Relaxed surfaces of Ti4AlN3 (P63/mmc)

Miller indices refer to the conventional cell with roughly a = 3.0 Å, c = 23.3 Å. A slab's termination, or an adsorbate's site, needn't be the most stable one. Unless it was free, the lattice is the bulk crystal's, which may come from another functional.

A (10-10) slab (8 Al, 24 N and 32 Ti atoms), relaxed in PBEsol:
64
Lattice="2.9625 0 0 0 23.2617 0 0 0 29.2385" pbc="T T F"
Al 0 17.446 7.585
Ti 1.481 15.205 8.419
Ti 1.481 19.688 8.419
N 0 14.037 9.061
N 0 20.856 9.061
Al 1.481 17.446 10.028
Ti 1.481 12.942 10.072
Ti 1.481 21.95 10.072
N 0 11.657 10.773
Ti 0 15.26 10.838
Ti 0 19.632 10.838
N 0 23.235 10.773
Ti 1.481 1.082 11.71
Ti 1.481 10.549 11.71
N 1.481 14.121 11.699
N 1.481 20.772 11.699
N 0 2.423 12.363
N 0 9.207 12.363
Ti 0 12.939 12.553
Al 0 17.446 12.585
Ti 0 21.953 12.553
Ti 1.481 3.491 13.224
Ti 1.481 8.14 13.224
N 1.481 11.647 13.328
N 1.481 23.246 13.328
Ti 1.481 15.23 13.418
Ti 1.481 19.663 13.418
Al 0 5.815 14.032
Ti 0 1.236 14.205
Ti 0 10.395 14.205
N 0 14.114 14.278
N 0 20.779 14.278
N 1.481 2.483 14.96
N 1.481 9.148 14.96
Ti 1.481 12.867 15.034
Ti 1.481 22.025 15.034
Al 1.481 17.446 15.206
Ti 0 3.599 15.82
Ti 0 8.032 15.82
N 0 0.016 15.91
N 0 11.615 15.91
Ti 0 15.122 16.014
Ti 0 19.771 16.014
Ti 1.481 1.309 16.685
Al 1.481 5.815 16.654
Ti 1.481 10.322 16.685
N 1.481 14.054 16.875
N 1.481 20.838 16.875
N 0 2.49 17.539
N 0 9.141 17.539
Ti 0 12.713 17.528
Ti 0 22.18 17.528
Ti 1.481 3.629 18.401
Ti 1.481 8.001 18.401
N 1.481 0.026 18.466
N 1.481 11.605 18.466
Ti 0 1.311 19.166
Al 0 5.815 19.211
Ti 0 10.319 19.166
N 1.481 2.406 20.178
N 1.481 9.225 20.178
Ti 0 3.574 20.82
Ti 0 8.057 20.82
Al 1.481 5.815 21.654

A (10-11) slab (8 Al, 24 N and 32 Ti atoms), relaxed in PBEsol with the first 38 atoms held:
64
Lattice="2.9625 0 0 1.4813 23.4028 0 0 0 29.331" pbc="T T F"
N 2.963 10.998 11.568
Ti 1.481 21.409 11.856
Ti 2.963 14.559 11.961
N 2.963 1.688 12.262
Ti 1.481 9.661 12.281
Ti 2.963 18.998 12.45
N 1.481 13.343 12.687
N 2.963 22.559 12.843
N 2.963 8.372 12.999
Ti 1.481 2.717 13.236
Ti 2.963 12.054 13.405
N 1.481 20.027 13.424
Ti 1.481 7.156 13.725
Ti 2.963 0.306 13.83
Al 2.963 16.591 13.906
N 1.481 10.717 14.118
Al 2.963 4.843 14.331
Ti 2.963 21.128 14.406
Ti 1.481 14.277 14.511
N 1.481 1.407 14.812
Ti 2.963 9.379 14.831
Ti 1.481 18.717 15
N 2.963 13.062 15.237
N 1.481 22.278 15.393
N 1.481 8.091 15.549
Ti 2.963 2.435 15.786
Ti 1.481 11.773 15.955
N 2.963 19.746 15.974
Ti 2.963 6.875 16.276
Ti 1.481 0.025 16.38
Al 1.481 16.31 16.456
N 2.963 10.436 16.668
Al 1.481 4.562 16.881
Ti 1.481 20.846 16.956
Ti 2.963 13.996 17.061
N 2.963 1.126 17.362
Ti 1.481 9.098 17.381
N 1.481 12.78 17.787
Ti 2.963 19.673 7.565
N 1.481 20.737 8.283
Al 2.963 17.062 8.855
Ti 2.963 21.704 9.431
Ti 1.481 14.777 9.542
Ti 1.481 19.278 9.871
N 2.963 13.541 10.067
N 1.481 22.901 10.294
N 2.963 20.317 10.882
Ti 1.481 12.344 10.958
Ti 1.481 0.479 11.383
Al 1.481 16.876 11.36
N 2.963 21.907 17.985
N 2.963 7.821 18.096
Ti 1.481 2.156 18.342
Ti 2.963 11.403 18.386
Ti 1.481 6.589 18.825
Ti 1.481 23.141 18.826
N 1.481 10.203 19.238
Al 2.963 4.285 19.378
Ti 2.963 8.833 19.828
N 1.481 0.734 19.954
Ti 2.963 1.837 20.722
N 1.481 7.623 20.715
Ti 2.963 6.378 21.22
Al 1.481 4.019 21.778

A (10-12) slab (10 Al, 30 N and 40 Ti atoms), relaxed in PBEsol:
80
Lattice="2.9625 0 0 0 23.8209 0 0 0 31.2755" pbc="T T F"
Ti 0 19.193 7.588
N 1.481 20.167 8.413
Al 0 16.52 8.612
Ti 1.481 14.218 9.072
N 0 12.939 9.461
Ti 0 21.006 9.66
Ti 1.481 18.577 9.865
Ti 1.481 11.653 10.212
N 0 10.254 10.626
N 1.481 22.096 10.613
N 0 19.503 10.982
Al 1.481 16.09 11.107
Ti 1.481 8.966 11.313
Ti 0 13.765 11.449
N 0 7.526 11.667
Ti 0 22.979 11.763
N 1.481 12.465 12.043
Ti 1.481 20.481 12.073
Ti 1.481 6.324 12.31
Ti 0 18.061 12.424
Ti 0 11.129 12.628
N 1.481 0.295 12.684
Al 0 3.931 12.688
N 1.481 9.721 13.144
N 0 21.548 13.131
N 1.481 18.961 13.506
Al 0 15.545 13.633
Ti 0 1.214 13.705
Ti 0 8.304 13.707
Ti 1.481 13.206 13.953
N 1.481 6.953 14.244
Ti 1.481 22.612 14.231
N 0 11.925 14.545
Ti 0 19.999 14.562
Ti 0 5.674 14.83
Ti 1.481 17.528 14.975
Al 1.481 3.276 15.073
Ti 1.481 10.54 15.092
N 0 23.656 15.248
N 0 9.147 15.638
N 1.481 21.058 15.638
N 0 18.459 16.027
Ti 1.481 7.754 16.184
Al 1.481 15.018 16.202
Ti 1.481 0.767 16.3
Ti 0 12.62 16.446
N 0 6.369 16.73
Ti 0 22.116 16.713
N 1.481 11.342 17.032
Ti 1.481 19.503 17.044
Ti 1.481 5.088 17.323
Al 0 2.749 17.642
Ti 0 9.99 17.568
Ti 0 17.08 17.571
N 1.481 23.154 17.77
N 1.481 8.573 18.132
N 0 20.567 18.144
Ti 0 7.165 18.648
Al 0 14.364 18.587
N 1.481 17.999 18.591
Ti 0 0.233 18.852
Ti 1.481 11.97 18.965
N 1.481 5.829 19.232
Ti 1.481 21.634 19.202
Ti 0 19.137 19.512
N 0 10.769 19.609
Ti 0 4.529 19.827
Ti 1.481 9.328 19.962
Al 1.481 2.204 20.168
N 0 22.613 20.294
N 0 8.041 20.649
N 1.481 20.019 20.662
Ti 1.481 6.641 21.063
Ti 1.481 23.538 21.411
Ti 0 21.109 21.616
N 0 5.355 21.815
Ti 1.481 4.076 22.203
Al 0 1.774 22.663
N 1.481 21.948 22.862
Ti 0 22.922 23.688

A (10-13) slab (10 Al, 30 N and 40 Ti atoms), relaxed in PBEsol with the first 39 atoms held:
80
Lattice="2.9625 0 0 1.4813 24.502 0 0 0 29.2089" pbc="T T F"
Ti 1.481 9.275 11.79
Ti 2.963 23.873 12.116
N 2.963 7.818 12.209
Ti 2.963 18.747 12.221
Ti 1.481 21.392 12.196
Ti 1.481 16.266 12.301
Ti 1.481 6.362 12.627
N 2.963 4.952 13.062
Al 1.481 13.608 13.223
Ti 2.963 11.219 13.334
N 1.481 19.666 13.426
N 2.963 22.264 13.385
Ti 1.481 3.612 13.519
N 2.963 17.069 13.468
Al 2.963 1.223 13.629
N 1.481 9.879 13.791
Ti 2.963 8.469 14.225
N 1.481 7.012 14.644
Ti 2.963 20.586 14.631
Ti 1.481 23.067 14.552
Ti 2.963 15.46 14.737
Ti 1.481 17.941 14.657
Ti 2.963 5.556 15.063
N 1.481 4.146 15.498
Al 2.963 12.802 15.659
Ti 1.481 10.413 15.77
N 1.481 21.458 15.821
N 1.481 16.263 15.904
N 2.963 18.86 15.862
Ti 2.963 2.806 15.955
Al 1.481 0.417 16.065
N 2.963 9.073 16.227
Ti 1.481 7.663 16.661
Ti 2.963 22.261 16.987
N 2.963 6.206 17.08
Ti 2.963 17.135 17.093
Ti 1.481 19.78 17.067
Ti 1.481 14.654 17.173
Ti 1.481 4.75 17.499
Ti 1.481 17.973 7.455
Ti 2.963 20.437 7.576
Al 1.481 15.163 8.378
N 1.481 21.352 8.547
Ti 2.963 12.758 8.585
N 2.963 18.678 8.583
N 1.481 11.433 8.834
Ti 2.963 10.062 9.448
N 1.481 8.611 9.734
Ti 1.481 19.548 9.791
Ti 2.963 17.065 9.858
Ti 2.963 22.12 9.867
Ti 2.963 7.252 10.304
N 1.481 5.781 10.531
Al 2.963 14.424 10.791
Ti 1.481 12.036 10.893
N 1.481 23.109 10.921
N 1.481 17.865 11.033
N 2.963 20.48 11
Ti 2.963 4.521 11.071
Al 1.481 2.104 11.248
N 2.963 10.676 11.352
N 2.963 3.35 17.935
Al 1.481 11.88 18.047
N 2.963 15.411 18.046
Ti 2.963 9.503 18.219
N 2.963 20.649 18.247
N 1.481 18.082 18.262
Ti 1.481 1.989 18.394
Al 1.481 24.11 18.49
N 1.481 8.24 18.754
Ti 2.963 6.773 18.984
Ti 2.963 18.992 19.377
Ti 1.481 21.461 19.45
N 1.481 5.418 19.554
Ti 2.963 3.97 19.838
N 1.481 2.604 20.452
Ti 2.963 1.284 20.702
N 1.481 19.708 20.704
Al 2.963 23.414 20.9
Ti 2.963 20.595 21.627
